Relaxed structures: Fd-3m Si(110) on P-1 HfZrO4(001) [baddeleyite (001)]

4 cells of Si(110) on 3 of HfZrO4(001), with [001] along [010]; the film is strained by +0.0% and −4.4% in the plane and +1.8% along its normal. The learned potential PET-MAD placed the film on the substrate, for up to three pairs of terminations. DFT then relaxed up to 6 Å on each side of the interface, with the rest of the substrate held and the rest of the film rigid, and the same atoms of each slab alone.

The interface (H8Hf24O96Si96Zr24), relaxed in r2SCAN+rVV10:
248
Lattice="0.0125 5.1936 0 -15.3547 0 0 0 0 57.6" pbc="T T F"
O -12.544 3.72 6.536
O -7.426 3.72 6.536
O -2.307 3.72 6.536
O -10.248 1.075 6.879
O -5.13 1.075 6.879
O -0.012 1.075 6.879
Zr -13.785 5.01 7.433
Zr -8.667 5.01 7.433
Zr -3.549 5.01 7.433
Hf -11.415 2.479 7.714
Hf -6.297 2.479 7.714
Hf -1.179 2.479 7.714
O -14.998 3.677 8.195
O -9.879 3.677 8.195
O -4.761 3.677 8.195
O -12.993 1.356 8.602
O -7.875 1.356 8.602
O -2.757 1.356 8.602
O -12.605 3.999 9.107
O -7.486 3.999 9.107
O -2.368 3.999 9.107
O -10.665 1.725 9.643
O -5.547 1.725 9.643
O -0.429 1.725 9.643
Hf -14.089 2.856 10.018
Hf -8.971 2.856 10.018
Hf -3.852 2.856 10.018
Zr -11.848 0.26 10.399
Zr -6.73 0.26 10.399
Zr -1.611 0.26 10.399
O -15.288 4.308 10.763
O -10.169 4.308 10.763
O -5.051 4.308 10.763
O -13.437 1.36 11.359
O -8.318 1.36 11.359
O -3.2 1.36 11.359
O -12.961 3.861 11.668
O -7.843 3.861 11.668
O -2.725 3.861 11.668
O -11.138 0.894 12.354
O -6.02 0.894 12.354
O -0.902 0.894 12.354
Zr -14.516 4.999 12.63
Zr -9.398 4.999 12.63
Zr -4.28 4.999 12.63
Hf -12.307 2.41 13.058
Hf -7.189 2.41 13.058
Hf -2.07 2.41 13.058
O -10.579 3.48 13.335
O -5.461 3.48 13.335
O -0.343 3.48 13.335
O -13.871 1.296 14.038
O -8.753 1.296 14.038
O -3.635 1.296 14.038
O -13.376 3.943 14.254
O -8.257 3.943 14.254
O -3.139 3.943 14.254
O -11.549 1.758 14.958
O -6.431 1.758 14.958
O -1.313 1.758 14.958
Hf -14.94 2.828 15.235
Hf -9.822 2.828 15.235
Hf -4.704 2.828 15.235
Zr -12.73 0.239 15.663
Zr -7.612 0.239 15.663
Zr -2.494 0.239 15.663
O -10.99 4.344 15.938
O -5.872 4.344 15.938
O -0.754 4.344 15.938
O -14.31 1.368 16.65
O -9.192 1.368 16.65
O -4.074 1.368 16.65
O -13.799 3.859 16.866
O -8.681 3.859 16.866
O -3.563 3.859 16.866
O -12.001 0.883 17.578
O -6.882 0.883 17.578
O -1.764 0.883 17.578
Zr -10.261 4.988 17.854
Zr -5.142 4.988 17.854
Zr -0.024 4.988 17.854
Hf -13.169 2.399 18.282
Hf -8.051 2.399 18.282
Hf -2.933 2.399 18.282
O -11.442 3.469 18.559
O -6.324 3.469 18.559
O -1.205 3.469 18.559
O -14.734 1.284 19.262
O -9.616 1.284 19.262
O -4.497 1.284 19.262
O -14.238 3.932 19.478
O -9.12 3.932 19.478
O -4.002 3.932 19.478
O -12.412 1.747 20.182
O -7.294 1.747 20.182
O -2.175 1.747 20.182
Hf -10.684 2.817 20.459
Hf -5.566 2.817 20.459
Hf -0.448 2.817 20.459
Zr -13.593 0.228 20.887
Zr -8.475 0.228 20.887
Zr -3.357 0.228 20.887
O -11.853 4.333 21.162
O -6.735 4.333 21.162
O -1.616 4.333 21.162
O -4.929 1.364 21.841
O -15.173 1.344 21.89
O -10.047 1.346 21.89
O -9.554 3.836 22.118
O -14.637 3.862 22.103
O -4.447 3.865 22.088
O -12.8 0.943 22.741
O -7.714 0.878 22.76
O -2.702 0.772 22.863
Zr -11.147 4.945 23.099
Zr -6.017 4.967 23.085
Zr -0.901 5.003 23.136
Hf -3.776 2.409 23.428
Hf -8.91 2.336 23.518
Hf -14.023 2.409 23.508
O -1.935 3.28 23.52
O -7.21 3.465 23.852
O -12.324 3.523 23.989
O -5.319 1.268 24.392
O -10.462 1.173 24.518
O -0.258 1.434 24.479
O -9.901 3.77 24.75
O -4.864 3.937 24.745
O -14.991 4.025 24.754
O -13.191 1.476 25.282
O -8.001 1.484 25.34
O -3.135 2.035 25.4
Hf -1.369 2.969 25.545
Hf -6.385 2.625 25.634
O -1.988 4.854 25.569
Hf -11.542 2.583 25.727
Zr -3.901 0.198 25.911
Zr -9.271 0.022 26.109
Zr -14.732 0.501 26.222
O -7.509 4.169 26.632
O -11.237 4.347 26.863
O -5.338 1.368 26.996
O -10.074 1.712 27.028
O -0.914 1.627 27.095
Si -3.448 3.77 28.198
Si -13.251 2.255 28.27
Si -7.469 3.532 28.261
Si -14.895 3.933 28.347
Si -5.324 2.381 28.377
Si -9.531 2.449 28.487
Si -1.389 2.54 28.503
Si -11.429 3.769 28.482
Si -7.377 4.918 30.201
Si -3.497 4.964 30.24
Si -9.315 1.046 30.308
Si -5.472 1.067 30.301
Si -1.614 1.13 30.341
Si -13.171 1.259 30.38
Si -15.01 5.063 30.375
Si -11.312 5.085 30.38
Si -7.375 3.709 32.239
Si -3.553 3.73 32.247
Si -9.293 2.385 32.252
Si -5.464 2.383 32.254
Si -1.635 2.422 32.285
Si -13.15 2.466 32.333
Si -15.075 3.745 32.29
Si -11.212 3.721 32.277
Si -13.149 1.125 34.228
Si -9.311 1.125 34.228
Si -5.472 1.125 34.228
Si -1.633 1.125 34.228
Si -15.056 5.006 34.228
Si -11.218 5.006 34.228
Si -7.379 5.006 34.228
Si -3.54 5.006 34.228
Si -13.143 2.409 36.183
Si -9.305 2.409 36.183
Si -5.466 2.409 36.183
Si -1.627 2.409 36.183
Si -15.063 3.722 36.183
Si -11.224 3.722 36.183
Si -7.385 3.722 36.183
Si -3.547 3.722 36.183
Si -13.149 1.125 38.139
Si -9.311 1.125 38.139
Si -5.472 1.125 38.139
Si -1.633 1.125 38.139
Si -15.056 5.006 38.139
Si -11.218 5.006 38.139
Si -7.379 5.006 38.139
Si -3.54 5.006 38.139
Si -13.143 2.409 40.095
Si -9.305 2.409 40.095
Si -5.466 2.409 40.095
Si -1.627 2.409 40.095
Si -15.063 3.722 40.095
Si -11.224 3.722 40.095
Si -7.385 3.722 40.095
Si -3.547 3.722 40.095
Si -13.149 1.125 42.05
Si -9.311 1.125 42.05
Si -5.472 1.125 42.05
Si -1.633 1.125 42.05
Si -15.056 5.006 42.05
Si -11.218 5.006 42.05
Si -7.379 5.006 42.05
Si -3.54 5.006 42.05
Si -13.143 2.409 44.006
Si -9.305 2.409 44.006
Si -5.466 2.409 44.006
Si -1.627 2.409 44.006
Si -15.063 3.722 44.006
Si -11.224 3.722 44.006
Si -7.385 3.722 44.006
Si -3.547 3.722 44.006
Si -13.146 1.125 45.953
Si -9.307 1.125 45.953
Si -5.468 1.125 45.953
Si -1.63 1.125 45.953
Si -15.054 5.011 45.954
Si -11.216 5.011 45.954
Si -7.377 5.011 45.954
Si -3.538 5.011 45.954
Si -13.139 2.409 47.903
Si -9.3 2.409 47.903
Si -5.461 2.409 47.903
Si -1.623 2.409 47.903
Si -15.056 3.73 47.904
Si -11.217 3.73 47.904
Si -7.378 3.73 47.904
Si -3.54 3.73 47.904
Si -13.142 1.132 49.857
Si -9.304 1.132 49.857
Si -5.465 1.132 49.857
Si -1.626 1.132 49.857
Si -15.05 5.012 49.859
Si -11.212 5.012 49.859
Si -7.373 5.012 49.859
Si -3.534 5.012 49.859
H -13.144 2.064 51.024
H -9.305 2.064 51.024
H -5.467 2.064 51.024
H -1.628 2.064 51.024
H -15.045 4.079 51.025
H -11.206 4.079 51.025
H -7.367 4.079 51.025
H -3.529 4.079 51.025

The strained slab of Fd-3m Si(110) alone (H8Si96), relaxed in r2SCAN+rVV10:
104
Lattice="0.0125 5.1936 0 -15.3547 0 0 0 0 36" pbc="T T F"
Si -15.111 3.942 6.512
Si -11.274 3.943 6.511
Si -7.436 3.942 6.512
Si -3.596 3.941 6.513
Si -13.194 2.839 7.262
Si -9.357 2.839 7.262
Si -5.518 2.839 7.263
Si -1.677 2.839 7.263
Si -15.087 4.953 8.678
Si -11.249 4.953 8.677
Si -7.411 4.952 8.678
Si -3.572 4.953 8.679
Si -13.181 1.098 8.784
Si -9.343 1.098 8.784
Si -5.505 1.097 8.785
Si -1.665 1.097 8.784
Si -13.178 2.394 10.738
Si -9.34 2.394 10.738
Si -5.501 2.394 10.738
Si -1.662 2.394 10.738
Si -15.097 3.72 10.697
Si -11.258 3.721 10.696
Si -7.42 3.72 10.697
Si -3.58 3.719 10.697
Si -13.184 1.102 12.68
Si -9.345 1.102 12.68
Si -5.506 1.102 12.68
Si -1.668 1.102 12.68
Si -15.091 4.982 12.68
Si -11.252 4.982 12.68
Si -7.413 4.982 12.68
Si -3.575 4.982 12.68
Si -13.177 2.385 14.636
Si -9.339 2.385 14.636
Si -5.5 2.385 14.636
Si -1.661 2.385 14.636
Si -15.097 3.699 14.636
Si -11.258 3.699 14.636
Si -7.419 3.699 14.636
Si -3.581 3.699 14.636
Si -13.184 1.102 16.592
Si -9.345 1.102 16.592
Si -5.506 1.102 16.592
Si -1.668 1.102 16.592
Si -15.091 4.982 16.592
Si -11.252 4.982 16.592
Si -7.413 4.982 16.592
Si -3.575 4.982 16.592
Si -13.177 2.385 18.547
Si -9.339 2.385 18.547
Si -5.5 2.385 18.547
Si -1.661 2.385 18.547
Si -15.097 3.699 18.547
Si -11.258 3.699 18.547
Si -7.419 3.699 18.547
Si -3.581 3.699 18.547
Si -13.184 1.102 20.503
Si -9.345 1.102 20.503
Si -5.506 1.102 20.503
Si -1.668 1.102 20.503
Si -15.091 4.982 20.503
Si -11.252 4.982 20.503
Si -7.413 4.982 20.503
Si -3.575 4.982 20.503
Si -13.177 2.385 22.459
Si -9.339 2.385 22.459
Si -5.5 2.385 22.459
Si -1.661 2.385 22.459
Si -15.097 3.699 22.459
Si -11.258 3.699 22.459
Si -7.419 3.699 22.459
Si -3.581 3.699 22.459
Si -13.18 1.101 24.406
Si -9.341 1.101 24.406
Si -5.503 1.101 24.406
Si -1.664 1.101 24.406
Si -15.089 4.988 24.406
Si -11.25 4.988 24.406
Si -7.411 4.988 24.406
Si -3.573 4.988 24.406
Si -13.173 2.386 26.355
Si -9.334 2.386 26.355
Si -5.495 2.386 26.355
Si -1.657 2.386 26.355
Si -15.09 3.706 26.356
Si -11.251 3.706 26.356
Si -7.413 3.706 26.356
Si -3.574 3.706 26.356
Si -13.176 1.108 28.31
Si -9.338 1.108 28.31
Si -5.499 1.108 28.31
Si -1.66 1.108 28.31
Si -15.084 4.989 28.312
Si -11.246 4.989 28.312
Si -7.407 4.989 28.312
Si -3.568 4.989 28.312
H -13.178 2.041 29.477
H -9.339 2.041 29.477
H -5.501 2.041 29.477
H -1.662 2.041 29.477
H -15.079 4.056 29.478
H -11.24 4.056 29.478
H -7.401 4.056 29.478
H -3.563 4.056 29.478

The interface (H8Hf24O96Si96Zr24), relaxed in r2SCAN+rVV10:
248
Lattice="0.0125 5.1936 0 -15.3547 0 0 0 0 57.6" pbc="T T F"
O -12.116 4.133 6.544
O -6.997 4.133 6.544
O -1.879 4.133 6.544
O -14.886 1.612 6.865
O -9.768 1.612 6.865
O -4.649 1.612 6.865
Hf -13.349 2.866 7.468
Hf -8.231 2.866 7.468
Hf -3.113 2.866 7.468
Zr -10.976 0.219 7.673
Zr -5.858 0.219 7.673
Zr -0.739 0.219 7.673
O -14.586 4.178 8.209
O -9.467 4.178 8.209
O -4.349 4.178 8.209
O -12.551 1.336 8.605
O -7.433 1.336 8.605
O -2.315 1.336 8.605
O -12.198 3.843 9.127
O -7.08 3.843 9.127
O -1.962 3.843 9.127
O -10.244 0.973 9.644
O -5.126 0.973 9.644
O -0.008 0.973 9.644
Zr -13.68 5.004 10.038
Zr -8.561 5.004 10.038
Zr -3.443 5.004 10.038
Hf -11.423 2.415 10.42
Hf -6.305 2.415 10.42
Hf -1.187 2.415 10.42
O -14.878 3.546 10.785
O -9.76 3.546 10.785
O -4.642 3.546 10.785
O -12.999 1.329 11.371
O -7.881 1.329 11.371
O -2.763 1.329 11.371
O -12.538 3.974 11.688
O -7.42 3.974 11.688
O -2.302 3.974 11.688
O -10.687 1.769 12.359
O -5.569 1.769 12.359
O -0.45 1.769 12.359
Hf -14.078 2.839 12.636
Hf -8.959 2.839 12.636
Hf -3.841 2.839 12.636
Zr -11.868 0.25 13.064
Zr -6.75 0.25 13.064
Zr -1.632 0.25 13.064
O -15.246 4.355 13.339
O -10.128 4.355 13.339
O -5.01 4.355 13.339
O -13.448 1.379 14.051
O -8.329 1.379 14.051
O -3.211 1.379 14.051
O -12.937 3.871 14.267
O -7.819 3.871 14.267
O -2.7 3.871 14.267
O -11.138 0.894 14.979
O -6.02 0.894 14.979
O -0.902 0.894 14.979
Zr -14.516 4.999 15.255
Zr -9.398 4.999 15.255
Zr -4.28 4.999 15.255
Hf -12.307 2.41 15.683
Hf -7.189 2.41 15.683
Hf -2.07 2.41 15.683
O -10.579 3.48 15.96
O -5.461 3.48 15.96
O -0.343 3.48 15.96
O -13.871 1.296 16.663
O -8.753 1.296 16.663
O -3.635 1.296 16.663
O -13.376 3.943 16.879
O -8.257 3.943 16.879
O -3.139 3.943 16.879
O -11.549 1.758 17.583
O -6.431 1.758 17.583
O -1.313 1.758 17.583
Hf -14.94 2.828 17.86
Hf -9.822 2.828 17.86
Hf -4.704 2.828 17.86
Zr -12.73 0.239 18.288
Zr -7.612 0.239 18.288
Zr -2.494 0.239 18.288
O -10.99 4.344 18.563
O -5.872 4.344 18.563
O -0.754 4.344 18.563
O -14.31 1.368 19.275
O -9.192 1.368 19.275
O -4.074 1.368 19.275
O -13.799 3.859 19.491
O -8.681 3.859 19.491
O -3.563 3.859 19.491
O -12.001 0.883 20.204
O -6.882 0.883 20.204
O -1.764 0.883 20.204
Zr -10.261 4.988 20.479
Zr -5.142 4.988 20.479
Zr -0.024 4.988 20.479
Hf -13.169 2.399 20.907
Hf -8.051 2.399 20.907
Hf -2.933 2.399 20.907
O -11.442 3.469 21.184
O -6.324 3.469 21.184
O -1.205 3.469 21.184
O -14.725 1.293 21.878
O -9.61 1.293 21.912
O -4.483 1.268 21.86
O -14.223 3.923 22.081
O -4.028 3.929 22.113
O -9.088 3.937 22.152
O -7.251 1.701 22.78
O -12.434 1.858 22.846
O -2.276 1.912 22.881
Hf -5.58 2.817 23.085
Hf -0.464 2.833 23.14
Hf -10.719 2.868 23.134
Zr -13.513 0.197 23.43
Zr -3.265 0.206 23.413
O -1.373 4.657 23.444
Zr -8.502 0.261 23.532
O -11.614 4.574 23.626
O -6.746 4.29 23.914
O -4.829 1.372 24.419
O -15.067 1.324 24.454
O -9.928 1.471 24.577
O -14.51 3.828 24.691
O -4.371 3.872 24.777
O -9.426 3.991 24.881
O -12.856 0.744 25.349
O -2.606 0.636 25.4
O -7.463 1.129 25.375
O -1.558 3.083 25.403
Zr -0.78 4.972 25.518
Zr -5.871 5.17 25.64
Zr -11.139 4.985 25.823
Hf -3.351 2.446 25.868
O -12.086 3.234 25.871
Hf -13.85 2.335 26.015
Hf -8.769 2.502 26.096
O -7.026 3.554 26.739
O -4.723 1.237 27.016
O -0.165 1.055 27.063
O -9.473 0.956 27.161
Si -2.737 4.024 28.166
Si -6.81 4.272 28.3
Si -12.355 0.115 28.374
Si -0.613 0.128 28.429
Si -4.659 0.214 28.366
Si -14.173 3.836 28.36
Si -10.447 3.766 28.383
Si -8.875 0.2 28.56
Si -2.772 2.823 30.222
Si -6.656 2.867 30.246
Si -0.883 1.444 30.339
Si -4.74 1.525 30.306
Si -12.384 1.319 30.358
Si -8.571 1.538 30.409
Si -14.273 2.683 30.359
Si -10.545 2.715 30.419
Si -2.804 4.038 32.249
Si -12.42 0.137 32.335
Si -8.55 0.172 32.298
Si -4.716 0.206 32.262
Si -0.894 0.152 32.286
Si -14.317 4.015 32.28
Si -10.479 4.064 32.307
Si -6.616 4.075 32.269
Si -12.398 1.456 34.24
Si -8.559 1.456 34.24
Si -4.721 1.456 34.24
Si -0.882 1.456 34.24
Si -14.317 2.769 34.24
Si -10.478 2.769 34.24
Si -6.64 2.769 34.24
Si -2.801 2.769 34.24
Si -12.404 0.172 36.196
Si -8.565 0.172 36.196
Si -4.727 0.172 36.196
Si -0.888 0.172 36.196
Si -14.311 4.052 36.196
Si -10.472 4.052 36.196
Si -6.634 4.052 36.196
Si -2.795 4.052 36.196
Si -12.398 1.456 38.152
Si -8.559 1.456 38.152
Si -4.721 1.456 38.152
Si -0.882 1.456 38.152
Si -14.317 2.769 38.152
Si -10.478 2.769 38.152
Si -6.64 2.769 38.152
Si -2.801 2.769 38.152
Si -12.404 0.172 40.107
Si -8.565 0.172 40.107
Si -4.727 0.172 40.107
Si -0.888 0.172 40.107
Si -14.311 4.052 40.107
Si -10.472 4.052 40.107
Si -6.634 4.052 40.107
Si -2.795 4.052 40.107
Si -12.398 1.456 42.063
Si -8.559 1.456 42.063
Si -4.721 1.456 42.063
Si -0.882 1.456 42.063
Si -14.317 2.769 42.063
Si -10.478 2.769 42.063
Si -6.64 2.769 42.063
Si -2.801 2.769 42.063
Si -12.404 0.172 44.019
Si -8.565 0.172 44.019
Si -4.727 0.172 44.019
Si -0.888 0.172 44.019
Si -14.311 4.052 44.019
Si -10.472 4.052 44.019
Si -6.634 4.052 44.019
Si -2.795 4.052 44.019
Si -12.396 1.461 45.966
Si -8.557 1.461 45.966
Si -4.719 1.461 45.966
Si -0.88 1.461 45.966
Si -14.313 2.768 45.966
Si -10.475 2.768 45.966
Si -6.636 2.768 45.966
Si -2.797 2.768 45.966
Si -12.397 0.18 47.916
Si -8.559 0.18 47.916
Si -4.72 0.18 47.916
Si -0.881 0.18 47.916
Si -14.306 4.053 47.915
Si -10.468 4.053 47.915
Si -6.629 4.053 47.915
Si -2.79 4.053 47.915
Si -12.392 1.462 49.871
Si -8.553 1.462 49.871
Si -4.714 1.462 49.871
Si -0.876 1.462 49.871
Si -14.31 2.775 49.87
Si -10.471 2.775 49.87
Si -6.633 2.775 49.87
Si -2.794 2.775 49.87
H -12.386 0.529 51.038
H -8.547 0.529 51.038
H -4.709 0.529 51.038
H -0.87 0.529 51.038
H -14.312 3.708 51.037
H -10.473 3.708 51.037
H -6.634 3.708 51.037
H -2.796 3.708 51.037
